Relaxed point defects in BaZrTeO6 (P312)

Each is one defect in a periodic cell, named by the atoms that it adds and removes. Nearby atoms may have rearranged, and its site needn't be the most stable one. Unless it was free, the lattice is the bulk crystal's, which may come from another functional.

One O vacancy (Ba8O47Te8Zr8), relaxed in r2SCAN:
71
Lattice="5.4492 9.4383 0 5.4492 -9.4383 0 0 0 -11.3468" pbc="T T T"
O 4.409 1.81 -9.879
O 4.882 4.836 -9.762
O 4.828 -4.489 -9.652
O 6.959 -2.738 -9.708
O 7.692 0.126 -9.692
O 7.36 2.871 -9.719
O 1.792 2.956 -9.734
O 4.445 -7.69 -9.64
O 7.031 6.599 -9.579
O 4.46 7.561 -9.638
O 4.38 -1.76 -9.472
Zr 5.507 3.086 -8.76
Te 2.714 1.555 -8.685
Zr 5.528 -6.201 -8.579
Te 8.278 1.6 -8.585
Te 5.419 6.262 -8.569
Te 5.465 -3.064 -8.534
Zr 8.186 -1.534 -8.452
Zr 2.742 -1.707 -8.135
O 6.219 -4.505 -7.518
O 6.661 1.769 -7.544
O 3.812 2.638 -7.542
O 9.189 2.894 -7.487
O 6.056 4.781 -7.518
O 3.788 6.357 -7.523
O 6.363 -1.769 -7.422
O 8.874 0.145 -7.44
O 1.216 2.026 -7.393
O 6.263 7.54 -7.367
O 3.906 -3.103 -7.314
O 3.105 -0.091 -7.128
Ba 2.771 4.478 -5.765
Ba 0.148 0.187 -5.739
Ba 5.348 0.187 -5.735
Ba 8.067 4.556 -5.678
O 7.05 -3.079 -4.023
O 4.553 -1.851 -3.969
O 7.47 0.1 -4.025
O 9.638 1.79 -3.991
O 4.199 1.873 -3.963
O 1.631 2.784 -3.965
O 7.083 2.812 -3.965
O 4.84 4.856 -3.972
O 7.097 6.463 -3.95
O 4.576 7.615 -4.024
O 4.737 -4.626 -3.939
O 2.113 0.107 -3.944
Zr 8.18 -1.609 -3.063
Te 5.468 -3.175 -2.899
Zr 2.78 -1.555 -2.871
Te 8.066 1.552 -2.888
Te 5.488 6.328 -2.894
Zr 5.35 -6.316 -2.821
Te 2.652 1.588 -2.828
Zr 5.362 3.178 -2.777
O 6.039 -4.645 -1.77
O 6.498 -1.949 -1.822
O 8.694 0.066 -1.828
O 6.49 1.716 -1.778
O 9.017 2.805 -1.751
O 3.545 2.929 -1.761
O 3.904 6.576 -1.813
O 6.453 7.577 -1.768
O 3.935 -2.895 -1.736
O 3.364 0.152 -1.745
O 1.049 1.699 -1.75
O 6.051 4.861 -1.748
Ba 10.628 -0.088 -0.135
Ba 2.705 -4.575 -0.017
Ba 8.143 -4.55 -0.05
Ba 5.572 -0.151 -0.034
